Relaxed crystal structures

RbV3O8 (P21/m), relaxed in r2SCAN+rVV10:
{"group": "P2_1/m", "cell": {"a": 4.975, "b": 8.327, "c": 7.767, "beta": 96.19}, "sites": [["Rb", "2e", 0.0571, 0.25, 0.4338], ["V", "2e", 0.0733, 0.25, 0.9234], ["V", "4f", 0.4366, 0.5534, 0.1853], ["O", "2e", 0.4206, 0.25, 0.7423], ["O", "2e", 0.87, 0.25, 0.0682], ["O", "4f", 0.1094, 0.5981, 0.2334], ["O", "4f", 0.3146, 0.0873, 0.9941], ["O", "4f", 0.4366, 0.5674, 0.6691]]}

LiV3O8 (P21/m), relaxed in r2SCAN+rVV10:
{"group": "P2_1/m", "cell": {"a": 6.586, "b": 3.539, "c": 11.67, "beta": 104.42}, "sites": [["Li", "2e", 0.1863, 0.25, 0.1809], ["V", "2e", 0.6986, 0.25, 0.0384], ["V", "2e", 0.7304, 0.25, 0.3064], ["V", "2e", 0.8648, 0.25, 0.5804], ["O", "2e", 0.0548, 0.25, 0.4292], ["O", "2e", 0.1797, 0.25, 0.676], ["O", "2e", 0.3916, 0.25, 0.9579], ["O", "2e", 0.5033, 0.25, 0.2168], ["O", "2e", 0.6633, 0.25, 0.4493], ["O", "2e", 0.7554, 0.25, 0.6881], ["O", "2e", 0.826, 0.25, 0.9373], ["O", "2e", 0.8791, 0.25, 0.1737]]}

Sr3V2O8 (R-3), no spin, relaxed in r2SCAN+rVV10:
{"group": "R-3", "cell": {"a": 5.581, "c": 20.068}, "sites": [["Sr", "3a", 0, 0, 0], ["Sr", "6c", 0, 0, 0.2018], ["V", "6c", 0, 0, 0.4062], ["O", "6c", 0, 0, 0.322], ["O", "18f", 0.1957, 0.8638, 0.5651]]}

Na2ZnV2O7 (P-421m), relaxed in r2SCAN+rVV10:
{"group": "P-42_1m", "cell": {"a": 8.213, "c": 5}, "sites": [["Na", "4e", 0.1627, 0.6627, 0.4919], ["Zn", "2a", 0, 0, 0], ["V", "4e", 0.3543, 0.8543, 0.079], ["O", "2c", 0, 0.5, 0.7954], ["O", "4e", 0.3521, 0.8521, 0.75], ["O", "8f", 0.0956, 0.1702, 0.7883]]}

RbK2TbV2O8 (P-3m1), relaxed in r2SCAN+rVV10:
{"group": "P-3m1", "cell": {"a": 5.923, "c": 7.561}, "sites": [["Rb", "1a", 0, 0, 0], ["K", "2d", "1/3", "2/3", 0.3171], ["Tb", "1b", 0, 0, 0.5], ["V", "2d", "1/3", "2/3", 0.7602], ["O", "2d", "1/3", "2/3", 0.9781], ["O", "6i", 0.1757, 0.8243, 0.678]]}

KSrVO4 (P212121), relaxed in r2SCAN+rVV10:
{"group": "P2_12_12_1", "cell": {"a": 7.401, "b": 5.791, "c": 9.892}, "sites": [["K", "4a", 0.1556, 0.2353, 0.3286], ["Sr", "4a", 0.9982, 0.2291, 0.9482], ["V", "4a", 0.2251, 0.2644, 0.6663], ["O", "4a", 0.3197, 0.2566, 0.8245], ["O", "4a", 0.0009, 0.3163, 0.6854], ["O", "4a", 0.3085, 0.4936, 0.5777], ["O", "4a", 0.2684, 1.0112, 0.5819]]}

Cs2NaVO4 (P21/m), relaxed in r2SCAN+rVV10:
{"group": "P2_1/m", "cell": {"a": 5.997, "b": 6.106, "c": 8.255, "beta": 92.83}, "sites": [["Cs", "2e", 0.1572, 0.25, 0.1842], ["Cs", "2e", 0.6982, 0.25, 0.4907], ["Na", "2e", 0.6302, 0.25, 0.9755], ["V", "2e", 0.2087, 0.25, 0.7585], ["O", "2e", 0.1963, 0.25, 0.5514], ["O", "2e", 0.942, 0.25, 0.8257], ["O", "4f", 0.3519, 0.0232, 0.8301]]}

NaV3O8 (P21/m), relaxed in r2SCAN+rVV10:
{"group": "P2_1/m", "cell": {"a": 7.149, "b": 3.552, "c": 12.01, "beta": 107.09}, "sites": [["Na", "2e", 0.1733, 0.25, 0.1749], ["V", "2e", 0.6855, 0.25, 0.0438], ["V", "2e", 0.7297, 0.25, 0.3109], ["V", "2e", 0.8849, 0.25, 0.5813], ["O", "2e", 0.0431, 0.25, 0.4286], ["O", "2e", 0.1853, 0.25, 0.6723], ["O", "2e", 0.3993, 0.25, 0.9567], ["O", "2e", 0.5119, 0.25, 0.2256], ["O", "2e", 0.6869, 0.25, 0.454], ["O", "2e", 0.7907, 0.25, 0.6868], ["O", "2e", 0.8142, 0.25, 0.9539], ["O", "2e", 0.8504, 0.25, 0.1796]]}
